Relaxed structures from a DFT study of Ni on Si's site at the Frank partial of interstitial type in Si (Fd-3m)

They can include metastable forms and reference structures, such as a clean host or a free molecule. Learned potentials proposed many of the starting structures, and made any amorphous part.

The defect in the dipole's cell (NiSi623, charge +2, net moment 0.2 μB), relaxed in r2SCAN:
624
Lattice="20.0514 -20.3168 -0.0005 20.2121 20.3168 -0.0013 0 0 15.3992" pbc="T T T"
Si 25.362 -12.4 0.019
Si 25.373 -10.057 0.049
Si 18.659 -9.748 0.019
Si 14.128 -9.153 0.009
Si 20.907 -9.006 0.035
Si 14.143 -6.762 0.043
Si 30.12 4.013 0.01
Si 30.064 6.46 0.001
Si 25.588 6.78 0.031
Si 18.802 9.026 0.037
Si 25.595 9.175 -0.001
Si 21.052 9.773 0.015
Si 14.327 12.401 0.026
Si 16.594 13.002 0.016
Si 27.66 -9.538 0.088
Si 27.649 -7.159 0.092
Si 20.928 -6.656 0.068
Si 29.914 -6.592 0.093
Si 23.207 -5.976 0.081
Si 16.379 -5.89 0.063
Si 29.92 -4.204 0.108
Si 23.25 -3.601 0.111
Si 16.393 -3.511 0.11
Si 25.536 -2.907 0.121
Si 11.804 -2.811 0.119
Si 18.675 -2.733 0.114
Si 21.065 2.753 0.11
Si 27.963 2.808 0.072
Si 23.349 3.528 0.096
Si 16.466 3.604 0.127
Si 23.351 5.91 0.053
Si 16.506 5.98 0.091
Si 9.782 6.553 0.124
Si 18.785 6.673 0.069
Si 12.049 7.134 0.108
Si 12.041 9.517 0.089
Si 14.325 10.054 0.055
Si 25.518 -0.486 0.185
Si 18.735 -0.362 0.176
Si 27.771 0.314 0.231
Si 21.019 0.38 0.167
Si 14.177 2.893 0.158
Si 9.764 4.155 0.173
Si 14.184 0.474 0.271
Si 11.919 -0.296 0.425
Ni 31.317 -0.017 1.394
Si 8.286 -1.34 1.474
Si 5.997 -1.137 1.606
Si 5.939 1.126 1.667
Si 33.029 1.549 1.741
Si 22.057 18.351 1.746
Si 19.707 -19.136 1.769
Si 6.381 -4.77 1.843
Si 8.499 -3.635 1.842
Si 35.61 -1.759 1.806
Si 3.826 1.957 1.752
Si 37.769 1.995 1.754
Si 22.116 16.009 1.843
Si 19.908 19.172 1.776
Si 24.119 -16.061 1.879
Si 17.57 -15.979 1.855
Si 19.766 -15.193 1.869
Si 26.445 -13.256 1.943
Si 13.13 -13.111 1.885
Si 19.763 -12.861 1.905
Si 15.31 -12.184 1.9
Si 21.999 -12.137 1.922
Si 15.3 -9.836 1.931
Si 10.82 -9.568 1.896
Si 17.525 -8.994 1.948
Si 10.863 -7.187 1.891
Si 33.296 -4.736 1.902
Si 35.546 -4.117 1.888
Si 33.396 -0.911 1.894
Si 31.512 3.511 1.867
Si 6.366 4.734 1.903
Si 33.419 4.907 1.865
Si 28.879 7.188 1.883
Si 22.204 9.032 1.94
Si 28.911 9.577 1.889
Si 24.432 9.886 1.919
Si 17.696 12.168 1.923
Si 24.433 12.245 1.887
Si 19.932 12.892 1.901
Si 26.617 13.219 1.867
Si 19.917 15.225 1.864
Si 28.742 -10.451 2.018
Si 22.022 -9.8 1.957
Si 24.3 -9.177 1.976
Si 30.992 -7.505 2.017
Si 24.326 -6.809 2.001
Si 17.535 -6.637 1.985
Si 26.612 -6.196 2.017
Si 12.986 -6.024 1.971
Si 19.798 -5.87 1.998
Si 26.668 -3.78 2.034
Si 12.974 -3.589 2.034
Si 19.831 -3.507 2.033
Si 28.961 -3.136 2.043
Si 22.123 -2.784 2.042
Si 15.237 -2.731 2.042
Si 29.12 -0.656 2.004
Si 24.525 2.744 2.019
Si 19.905 3.532 2.03
Si 26.796 3.59 1.995
Si 19.931 5.897 1.995
Si 26.757 6.033 1.952
Si 13.116 6.203 2.037
Si 22.195 6.669 1.973
Si 15.397 6.825 2.012
Si 8.7 7.486 2.034
Si 15.413 9.189 1.981
Si 17.685 9.828 1.957
Si 10.958 10.432 2.016
Si 13.242 13.252 1.95
Si 22.18 -0.41 2.095
Si 24.469 0.345 2.123
Si 17.59 0.425 2.107
Si 17.614 2.801 2.053
Si 10.798 3.151 2.133
Si 13.079 3.796 2.074
Si 15.318 -0.337 2.167
Si 10.874 0.714 2.426
Si 8.816 -0.071 3.338
Si 34.537 1.946 3.53
Si 5.013 -1.927 3.553
Si 30.884 0.084 3.581
Si 36.719 1.205 3.648
Si 7.14 1.592 3.587
Si 20.729 -18.336 3.697
Si 2.855 -1.157 3.66
Si 36.78 -1.105 3.694
Si 2.817 1.157 3.676
Si 30.126 4.094 3.738
Si 18.871 18.367 3.688
Si 20.834 -15.995 3.79
Si 23.053 -15.262 3.807
Si 16.5 -15.211 3.796
Si 16.449 -12.888 3.824
Si 23.083 -12.947 3.844
Si 18.661 -12.085 3.836
Si 11.967 -10.21 3.826
Si 9.711 -6.537 3.804
Si 5.174 -4.217 3.758
Si 9.727 -4.145 3.789
Si 7.446 3.877 3.825
Si 34.55 4.25 3.787
Si 30.055 6.513 3.77
Si 32.149 7.744 3.809
Si 25.595 9.175 3.843
Si 27.756 10.24 3.81
Si 21.048 12.115 3.826
Si 27.792 12.609 3.794
Si 23.262 12.921 3.808
Si 16.599 12.992 3.831
Si 23.215 15.243 3.771
Si 16.606 15.321 3.785
Si 18.835 16.024 3.781
Si 25.364 -12.396 3.868
Si 25.377 -10.052 3.9
Si 18.665 -9.743 3.87
Si 27.663 -9.53 3.938
Si 14.131 -9.148 3.859
Si 20.914 -8.999 3.886
Si 27.653 -7.147 3.945
Si 14.144 -6.758 3.894
Si 20.941 -6.647 3.917
Si 29.912 -6.566 3.949
Si 23.224 -5.963 3.93
Si 16.381 -5.887 3.913
Si 32.245 -3.946 3.86
Si 32.443 -1.656 3.896
Si 28.018 2.83 3.911
Si 23.354 3.528 3.933
Si 23.353 5.91 3.897
Si 16.506 5.98 3.939
Si 18.785 6.674 3.916
Si 25.59 6.779 3.87
Si 18.802 9.027 3.883
Si 12.041 9.517 3.939
Si 21.052 9.773 3.861
Si 14.326 10.052 3.904
Si 14.331 12.397 3.874
Si 29.929 -4.165 3.976
Si 23.277 -3.585 3.957
Si 16.395 -3.509 3.959
Si 25.581 -2.898 3.969
Si 11.802 -2.81 3.968
Si 18.677 -2.731 3.962
Si 25.707 -0.488 4.017
Si 18.74 -0.36 4.02
Si 21.026 0.381 4.005
Si 21.069 2.753 3.953
Si 14.177 2.893 4.007
Si 16.466 3.604 3.975
Si 9.762 4.155 4.024
Si 9.781 6.553 3.974
Si 12.048 7.134 3.959
Si 28.085 0.312 4.105
Si 14.182 0.474 4.119
Si 11.916 -0.296 4.274
Si 8.28 -1.34 5.325
Si 31.486 1.444 5.44
Si 5.99 -1.139 5.458
Si 5.933 1.124 5.518
Si 33.753 1.164 5.528
Si 19.693 -19.138 5.609
Si 35.859 -1.951 5.644
Si 3.82 1.955 5.603
Si 37.753 2.001 5.592
Si 22.047 18.353 5.59
Si 19.891 19.166 5.616
Si 24.118 -16.063 5.729
Si 17.579 -15.978 5.715
Si 19.773 -15.195 5.724
Si 13.11 -13.17 5.734
Si 10.817 -9.562 5.746
Si 10.861 -7.183 5.74
Si 6.38 -4.769 5.691
Si 35.628 -4.249 5.743
Si 8.498 -3.635 5.691
Si 33.769 -1.096 5.699
Si 31.241 3.724 5.737
Si 33.358 4.827 5.716
Si 28.885 7.182 5.708
Si 28.912 9.575 5.725
Si 24.432 12.244 5.735
Si 19.935 12.889 5.748
Si 26.615 13.22 5.714
Si 19.918 15.221 5.709
Si 22.115 16.011 5.689
Si 26.445 -13.256 5.793
Si 19.766 -12.863 5.757
Si 15.289 -12.204 5.751
Si 22 -12.14 5.773
Si 15.29 -9.85 5.781
Si 22.02 -9.804 5.808
Si 24.296 -9.182 5.826
Si 17.519 -9.001 5.798
Si 17.535 -6.64 5.833
Si 12.984 -6.022 5.821
Si 19.799 -5.87 5.845
Si 33.34 -4.759 5.782
Si 26.797 3.602 5.828
Si 6.365 4.734 5.753
Si 19.931 5.897 5.841
Si 26.757 6.04 5.792
Si 22.196 6.669 5.818
Si 22.204 9.032 5.787
Si 15.415 9.189 5.831
Si 17.686 9.833 5.801
Si 24.433 9.885 5.765
Si 17.695 12.175 5.762
Si 13.256 13.237 5.81
Si 28.743 -10.448 5.868
Si 30.999 -7.497 5.866
Si 24.317 -6.818 5.855
Si 26.598 -6.209 5.875
Si 26.643 -3.803 5.9
Si 12.973 -3.588 5.883
Si 19.837 -3.506 5.878
Si 28.92 -3.162 5.943
Si 22.132 -2.78 5.883
Si 15.236 -2.73 5.891
Si 22.211 -0.405 5.908
Si 24.518 0.35 5.922
Si 24.531 2.748 5.851
Si 17.615 2.801 5.9
Si 19.907 3.532 5.873
Si 13.079 3.794 5.923
Si 13.116 6.201 5.886
Si 15.398 6.824 5.862
Si 8.7 7.488 5.884
Si 10.959 10.437 5.864
Si 15.318 -0.336 6.013
Si 17.59 0.425 5.95
Si 10.797 3.149 5.982
Si 28.887 -0.722 6.217
Si 10.869 0.713 6.277
Si 8.808 -0.071 7.19
Si 30.89 0.07 7.206
Si 5.005 -1.93 7.404
Si 7.129 1.591 7.441
Si 20.716 -18.341 7.546
Si 2.843 -1.161 7.512
Si 2.807 1.154 7.526
Si 36.815 1.183 7.542
Si 34.674 1.969 7.486
Si 20.837 -16 7.643
Si 16.489 -15.205 7.642
Si 5.175 -4.221 7.609
Si 9.725 -4.144 7.64
Si 32.543 -1.585 7.579
Si 36.839 -1.132 7.569
Si 34.535 4.26 7.639
Si 27.791 12.608 7.64
Si 23.215 15.242 7.62
Si 18.856 16.012 7.641
Si 18.919 18.355 7.568
Si 23.054 -15.265 7.659
Si 23.083 -12.95 7.695
Si 16.447 -12.885 7.673
Si 25.364 -12.397 7.719
Si 18.659 -12.086 7.685
Si 11.966 -10.213 7.672
Si 25.377 -10.053 7.75
Si 18.661 -9.746 7.72
Si 14.128 -9.148 7.707
Si 20.909 -9.003 7.735
Si 14.143 -6.758 7.742
Si 9.709 -6.535 7.654
Si 32.253 -3.88 7.688
Si 7.444 3.874 7.674
Si 29.975 4.198 7.655
Si 23.353 5.911 7.742
Si 30.003 6.582 7.658
Si 25.588 6.782 7.716
Si 32.138 7.741 7.657
Si 18.803 9.03 7.73
Si 25.594 9.177 7.691
Si 21.054 9.772 7.711
Si 27.756 10.238 7.653
Si 21.049 12.114 7.677
Si 14.339 12.387 7.734
Si 23.263 12.919 7.658
Si 16.615 12.956 7.7
Si 16.642 15.27 7.67
Si 27.663 -9.53 7.789
Si 27.658 -7.148 7.797
Si 20.932 -6.652 7.767
Si 29.922 -6.57 7.805
Si 23.211 -5.969 7.781
Si 16.38 -5.888 7.761
Si 29.94 -4.174 7.84
Si 23.258 -3.593 7.81
Si 16.395 -3.509 7.806
Si 25.544 -2.89 7.827
Si 11.802 -2.81 7.818
Si 18.677 -2.731 7.806
Si 21.035 0.382 7.831
Si 21.069 2.755 7.796
Si 27.922 2.835 7.788
Si 23.353 3.528 7.774
Si 16.468 3.605 7.824
Si 16.508 5.981 7.789
Si 9.78 6.551 7.823
Si 18.787 6.675 7.764
Si 12.047 7.132 7.807
Si 12.041 9.515 7.787
Si 14.328 10.044 7.759
Si 25.551 -0.466 7.918
Si 18.746 -0.36 7.855
Si 14.178 2.893 7.856
Si 9.761 4.153 7.873
Si 27.804 0.313 8.042
Si 14.183 0.474 7.966
Si 11.917 -0.296 8.122
Si 8.271 -1.343 9.176
Si 31.387 1.377 9.167
Si 5.98 -1.139 9.31
Si 5.918 1.123 9.372
Si 33.666 1.164 9.37
Si 19.726 -19.142 9.489
Si 6.38 -4.778 9.545
Si 8.496 -3.637 9.543
Si 35.832 -1.941 9.491
Si 33.73 -1.095 9.5
Si 3.8 1.951 9.461
Si 37.795 1.994 9.485
Si 31.208 3.671 9.545
Si 22.124 16.007 9.546
Si 22.061 18.349 9.459
Si 19.912 19.163 9.497
Si 24.118 -16.068 9.58
Si 17.573 -15.981 9.559
Si 19.768 -15.197 9.571
Si 26.444 -13.259 9.642
Si 13.095 -13.183 9.579
Si 19.763 -12.866 9.606
Si 15.277 -12.212 9.597
Si 21.997 -12.143 9.622
Si 15.282 -9.857 9.63
Si 10.816 -9.562 9.595
Si 17.511 -9.007 9.646
Si 10.861 -7.183 9.59
Si 33.326 -4.735 9.615
Si 35.619 -4.244 9.587
Si 6.365 4.731 9.602
Si 33.32 4.81 9.56
Si 28.846 7.23 9.587
Si 22.205 9.032 9.639
Si 28.896 9.604 9.59
Si 24.436 9.885 9.618
Si 17.705 12.156 9.629
Si 24.432 12.244 9.588
Si 19.939 12.884 9.604
Si 26.621 13.207 9.57
Si 19.93 15.216 9.57
Si 28.743 -10.453 9.716
Si 22.015 -9.808 9.657
Si 24.291 -9.187 9.675
Si 31.001 -7.511 9.715
Si 24.309 -6.824 9.702
Si 17.526 -6.647 9.682
Si 26.59 -6.214 9.721
Si 12.985 -6.022 9.67
Si 19.788 -5.877 9.694
Si 26.623 -3.807 9.743
Si 12.975 -3.588 9.732
Si 19.82 -3.514 9.728
Si 22.107 -2.787 9.734
Si 15.239 -2.73 9.739
Si 24.486 2.749 9.717
Si 17.618 2.801 9.749
Si 19.91 3.534 9.723
Si 26.744 3.613 9.701
Si 19.933 5.901 9.692
Si 26.734 6.052 9.654
Si 13.117 6.2 9.736
Si 22.2 6.668 9.67
Si 15.399 6.821 9.714
Si 8.699 7.484 9.733
Si 15.417 9.185 9.685
Si 17.691 9.819 9.66
Si 10.96 10.428 9.713
Si 13.251 13.253 9.653
Si 28.9 -3.169 9.785
Si 22.133 -0.41 9.778
Si 17.596 0.425 9.793
Si 24.392 0.352 9.804
Si 10.798 3.149 9.832
Si 13.081 3.794 9.773
Si 15.322 -0.336 9.859
Si 28.821 -0.727 10.032
Si 10.874 0.712 10.124
Si 8.814 -0.072 11.033
Si 30.837 0.081 11.003
Si 5.005 -1.93 11.263
Si 7.137 1.591 11.282
Si 34.607 1.958 11.331
Si 20.706 -18.343 11.436
Si 32.498 -1.568 11.396
Si 2.843 -1.16 11.381
Si 36.795 -1.129 11.427
Si 2.8 1.154 11.399
Si 36.761 1.185 11.395
Si 18.886 18.361 11.429
Si 20.835 -16.001 11.491
Si 23.053 -15.267 11.506
Si 16.479 -15.211 11.483
Si 23.08 -12.953 11.544
Si 16.44 -12.89 11.518
Si 18.653 -12.091 11.533
Si 11.964 -10.215 11.521
Si 9.711 -6.538 11.507
Si 5.174 -4.221 11.462
Si 9.727 -4.146 11.49
Si 32.236 -3.869 11.53
Si 7.446 3.875 11.523
Si 29.97 4.186 11.478
Si 34.523 4.254 11.474
Si 30.003 6.573 11.497
Si 32.133 7.739 11.502
Si 25.593 9.179 11.55
Si 27.761 10.229 11.534
Si 21.049 12.114 11.534
Si 27.795 12.601 11.507
Si 23.263 12.919 11.512
Si 23.215 15.242 11.479
Si 16.633 15.28 11.516
Si 18.849 16.017 11.49
Si 25.361 -12.401 11.567
Si 25.373 -10.058 11.598
Si 18.655 -9.751 11.568
Si 27.66 -9.537 11.635
Si 14.125 -9.151 11.557
Si 20.903 -9.009 11.583
Si 27.649 -7.157 11.642
Si 14.142 -6.761 11.592
Si 20.923 -6.659 11.616
Si 29.916 -6.585 11.646
Si 23.201 -5.979 11.629
Si 16.377 -5.89 11.612
Si 27.908 2.827 11.632
Si 23.339 3.534 11.643
Si 23.348 5.915 11.603
Si 16.509 5.978 11.641
Si 18.788 6.674 11.62
Si 25.585 6.787 11.582
Si 18.804 9.029 11.591
Si 12.043 9.512 11.637
Si 21.055 9.771 11.565
Si 14.326 10.052 11.607
Si 14.333 12.399 11.579
Si 16.611 12.964 11.552
Si 29.926 -4.194 11.671
Si 23.238 -3.604 11.657
Si 16.391 -3.511 11.658
Si 25.52 -2.907 11.671
Si 11.804 -2.811 11.668
Si 18.671 -2.733 11.66
Si 25.492 -0.482 11.748
Si 18.723 -0.362 11.717
Si 20.997 0.382 11.702
Si 21.058 2.755 11.656
Si 14.18 2.893 11.706
Si 16.47 3.602 11.675
Si 9.763 4.153 11.723
Si 9.781 6.551 11.673
Si 12.049 7.13 11.657
Si 27.733 0.292 11.847
Si 14.189 0.474 11.816
Si 11.922 -0.296 11.971
Si 8.287 -1.34 13.023
Si 31.318 1.395 12.963
Si 5.998 -1.138 13.157
Si 5.941 1.124 13.218
Si 33.596 1.2 13.246
Si 3.83 1.956 13.306
Si 22.033 18.355 13.318
Si 19.653 -19.137 13.36
Si 24.12 -16.062 13.43
Si 17.568 -15.983 13.399
Si 19.764 -15.201 13.416
Si 13.097 -13.179 13.425
Si 15.279 -12.211 13.445
Si 10.818 -9.57 13.448
Si 10.862 -7.189 13.441
Si 6.382 -4.77 13.395
Si 35.608 -4.225 13.432
Si 8.501 -3.635 13.392
Si 35.755 -1.916 13.35
Si 33.639 -1.058 13.357
Si 37.698 1.994 13.364
Si 31.217 3.681 13.364
Si 33.332 4.816 13.402
Si 24.433 12.244 13.44
Si 26.617 13.219 13.421
Si 19.915 15.225 13.425
Si 22.112 16.012 13.399
Si 19.873 19.167 13.36
Si 26.445 -13.256 13.492
Si 19.756 -12.871 13.454
Si 21.99 -12.15 13.471
Si 15.284 -9.856 13.479
Si 22.007 -9.817 13.506
Si 24.281 -9.202 13.524
Si 17.513 -9.007 13.496
Si 17.527 -6.646 13.533
Si 12.985 -6.025 13.521
Si 19.79 -5.877 13.546
Si 33.32 -4.722 13.454
Si 6.366 4.734 13.452
Si 19.931 5.896 13.547
Si 26.749 6.042 13.509
Si 22.195 6.668 13.526
Si 28.895 7.156 13.476
Si 22.204 9.031 13.493
Si 15.415 9.19 13.533
Si 28.917 9.556 13.462
Si 17.685 9.835 13.516
Si 24.433 9.885 13.472
Si 17.693 12.179 13.49
Si 19.932 12.892 13.457
Si 13.245 13.262 13.5
Si 28.743 -10.451 13.566
Si 30.999 -7.511 13.56
Si 24.292 -6.844 13.551
Si 26.567 -6.247 13.568
Si 26.582 -3.855 13.585
Si 12.974 -3.59 13.583
Si 19.822 -3.514 13.581
Si 28.845 -3.244 13.608
Si 22.11 -2.788 13.589
Si 15.237 -2.731 13.591
Si 22.131 -0.411 13.632
Si 24.499 2.749 13.573
Si 17.614 2.8 13.604
Si 19.905 3.531 13.582
Si 26.766 3.611 13.558
Si 13.082 3.795 13.623
Si 13.117 6.202 13.586
Si 15.399 6.824 13.562
Si 8.7 7.486 13.583
Si 10.961 10.428 13.562
Si 15.318 -0.337 13.717
Si 17.59 0.424 13.657
Si 24.392 0.352 13.656
Si 10.8 3.15 13.682
Si 28.706 -0.833 13.754
Si 10.879 0.713 13.974
Si 30.653 -0.013 14.658
Si 8.82 -0.072 14.885
Si 5.017 -1.928 15.104
Si 7.146 1.593 15.135
Si 2.859 -1.157 15.215
Si 2.82 1.157 15.228
Si 20.732 -18.337 15.253
Si 20.833 -15.996 15.339
Si 16.496 -15.211 15.326
Si 5.175 -4.218 15.31
Si 9.728 -4.146 15.34
Si 32.398 -1.575 15.262
Si 36.726 -1.098 15.281
Si 36.623 1.211 15.286
Si 34.42 1.963 15.281
Si 34.538 4.272 15.321
Si 27.793 12.608 15.348
Si 23.216 15.243 15.323
Si 18.828 16.03 15.345
Si 18.83 18.376 15.293
Si 23.052 -15.263 15.357
Si 16.443 -12.888 15.366
Si 23.081 -12.95 15.394
Si 18.655 -12.089 15.382
Si 11.966 -10.222 15.372
Si 9.712 -6.537 15.355
Si 32.224 -3.879 15.376
Si 7.447 3.878 15.374
Si 32.143 7.727 15.358
Si 27.756 10.239 15.369
Si 21.048 12.115 15.381
Si 23.262 12.921 15.36
Si 16.599 15.333 15.387
